Relaxed structures: Fm-3m ScAs(100) on Fm-3m TiC(100)

5 cells of ScAs(100) on 8 of TiC(100), with [031] along [001]; the film is strained by +0.0% and +0.0% in the plane and +0.2% along its normal. The learned potential PET-MAD placed the film on the substrate, for up to three pairs of terminations. DFT then relaxed up to 6 Å on each side of the interface, with the rest of the substrate held and the rest of the film rigid, and the same atoms of each slab alone.

The interface (25 As, 48 C, 25 Sc and 48 Ti atoms), relaxed in r2SCAN+rVV10:
146
Lattice="6.1178 6.1178 0 -6.1178 6.1178 0 0 0 38.4" pbc="T T F"
C -0.001 0 7.078
C -3.06 3.059 7.078
C -0.001 3.059 7.078
C 3.058 3.059 7.078
C -3.06 6.118 7.078
C -0.001 6.118 7.078
C 3.058 6.118 7.078
C -0.001 9.177 7.078
Ti -1.531 1.53 7.179
Ti 1.528 1.53 7.179
Ti -4.59 4.589 7.179
Ti -1.531 4.589 7.179
Ti 1.528 4.589 7.179
Ti 4.587 4.589 7.179
Ti -1.531 7.648 7.179
Ti 1.528 7.648 7.179
Ti -0.001 0.002 9.268
C 1.528 1.529 9.252
Ti -3.06 3.061 9.268
Ti -0.001 3.061 9.268
Ti 3.058 3.061 9.268
C -1.531 4.588 9.252
C 1.528 4.588 9.252
C 4.587 4.588 9.252
Ti -3.06 6.12 9.268
Ti -0.001 6.12 9.268
Ti 3.058 6.12 9.268
C -1.531 7.647 9.252
C 1.528 7.647 9.252
C 4.587 7.647 9.252
Ti -0.001 9.178 9.268
C 1.528 10.706 9.252
C 0 -0.001 11.405
Ti -1.53 1.532 11.412
Ti 1.528 1.532 11.412
C -3.059 3.058 11.405
C 0 3.058 11.405
C 3.059 3.058 11.405
Ti -4.589 4.591 11.412
Ti -1.53 4.591 11.412
Ti 1.528 4.591 11.412
Ti 4.587 4.591 11.412
C -3.059 6.117 11.405
C 0 6.117 11.405
C 3.058 6.117 11.405
Ti -1.53 7.65 11.412
Ti 1.528 7.649 11.412
C 0 9.176 11.405
Ti -0.009 3.059 13.544
Ti 3.053 6.126 13.548
Ti -3.05 9.178 13.544
Ti 0.005 12.229 13.548
C -4.581 4.585 13.583
C -1.529 4.587 13.581
C 1.528 4.592 13.587
Ti -3.052 6.111 13.556
Ti -0.008 6.127 13.556
C -4.588 7.645 13.585
C 4.585 7.648 13.574
C -1.53 7.652 13.583
C 1.521 7.652 13.582
Ti 0.005 9.178 13.566
Ti 3.053 9.177 13.566
C -1.527 10.707 13.574
C 0.005 3.042 15.717
C 3.054 3.078 15.72
Ti -4.568 4.569 15.728
Ti -1.534 4.576 15.71
Ti 1.52 4.603 15.653
C -6.094 6.114 15.717
C 3.034 6.121 15.721
Ti -4.579 7.634 15.657
Ti 4.569 7.638 15.68
Ti -1.524 7.662 15.712
Ti 1.509 7.666 15.729
Ti -1.512 10.716 15.681
C -3.044 6.116 15.761
C -0.015 6.122 15.762
C 0.009 9.19 15.768
C 3.05 9.163 15.765
Ti -0.013 2.996 17.722
Ti 3.07 3.121 17.726
Ti -6.098 6.105 17.75
Ti -3.011 6.133 17.817
Ti -0.051 6.105 17.821
Ti 3.041 6.13 17.757
C -1.472 4.505 17.932
C 4.592 4.665 17.901
C 4.589 7.57 17.9
C -1.59 7.733 17.941
Ti 3.095 9.126 17.908
Ti -0.031 9.23 17.913
C -4.507 4.615 18.03
C 1.501 4.574 18.024
C 1.453 7.62 18.033
C -4.566 7.659 17.989
As 0.913 1.363 19.959
As 2.2 4.752 19.989
Sc 4.607 6.115 20.291
Sc -4.107 4.816 20.361
As -1.503 6.115 20.399
Sc 1.095 7.416 20.359
Sc -0.449 3.813 20.47
Sc -2.546 8.425 20.474
As 3.391 8.632 20.556
As -0.283 9.723 20.56
As -0.255 3.665 23.134
As -3.965 4.931 23.135
As 4.615 6.116 23.076
As 0.958 7.301 23.136
As -2.753 8.565 23.135
Sc 0.946 1.218 23.206
Sc 2.164 4.896 23.196
Sc -1.503 6.116 23.18
Sc 3.38 8.558 23.188
Sc -0.269 9.791 23.191
As 0.943 1.221 25.879
Sc -0.28 3.669 25.879
Sc -3.951 4.892 25.879
As 2.167 4.892 25.879
As -1.504 6.116 25.879
Sc 4.614 6.116 25.879
Sc 0.943 7.339 25.879
Sc -2.727 8.563 25.879
As 3.39 8.563 25.879
As -0.28 9.786 25.879
Sc 0.943 1.224 28.617
As -0.283 3.67 28.595
As -3.954 4.894 28.595
Sc 2.166 4.894 28.617
Sc -1.505 6.118 28.617
As 4.611 6.117 28.595
As 0.94 7.341 28.595
As -2.73 8.564 28.595
Sc 3.39 8.565 28.617
Sc -0.281 9.789 28.617
Sc -0.285 3.674 31.233
Sc -3.955 4.897 31.233
Sc 4.61 6.121 31.233
Sc 0.939 7.345 31.233
Sc -2.732 8.568 31.233
As 0.942 1.224 31.415
As 2.166 4.894 31.415
As -1.505 6.118 31.415
As 3.389 8.565 31.415
As -0.281 9.788 31.415

The strained slab of Fm-3m ScAs(100) alone (25 As and 25 Sc atoms), relaxed in r2SCAN+rVV10:
50
Lattice="6.1178 6.1178 0 -6.1178 6.1178 0 0 0 25.6" pbc="T T F"
As 0.949 1.218 7.256
As 2.172 4.888 7.256
As -1.498 6.112 7.256
As 3.396 8.559 7.256
As -0.275 9.783 7.256
Sc -0.275 3.665 7.444
Sc -3.945 4.888 7.444
Sc 4.62 6.112 7.444
Sc 0.949 7.336 7.444
Sc -2.722 8.559 7.444
Sc 0.95 1.217 10.048
Sc 2.174 4.887 10.048
Sc -1.497 6.111 10.048
Sc 3.397 8.558 10.048
Sc -0.273 9.782 10.048
As -0.273 3.664 10.09
As -3.944 4.887 10.09
As 4.621 6.111 10.09
As 0.95 7.335 10.09
As -2.72 8.558 10.09
As 0.952 1.216 12.8
Sc -0.272 3.663 12.8
Sc -3.942 4.886 12.8
As 2.175 4.886 12.8
As -1.495 6.11 12.8
Sc 4.623 6.11 12.8
Sc 0.952 7.333 12.8
Sc -2.719 8.557 12.8
As 3.399 8.557 12.8
As -0.272 9.78 12.8
Sc 0.951 1.218 15.539
As -0.275 3.664 15.517
As -3.945 4.888 15.517
Sc 2.175 4.888 15.539
Sc -1.496 6.112 15.539
As 4.62 6.111 15.517
As 0.949 7.335 15.517
As -2.722 8.558 15.517
Sc 3.398 8.559 15.539
Sc -0.272 9.783 15.539
Sc -0.276 3.668 18.155
Sc -3.947 4.891 18.155
Sc 4.618 6.115 18.155
Sc 0.947 7.339 18.155
Sc -2.723 8.562 18.155
As 0.951 1.218 18.336
As 2.174 4.888 18.336
As -1.496 6.112 18.336
As 3.398 8.559 18.336
As -0.273 9.783 18.336
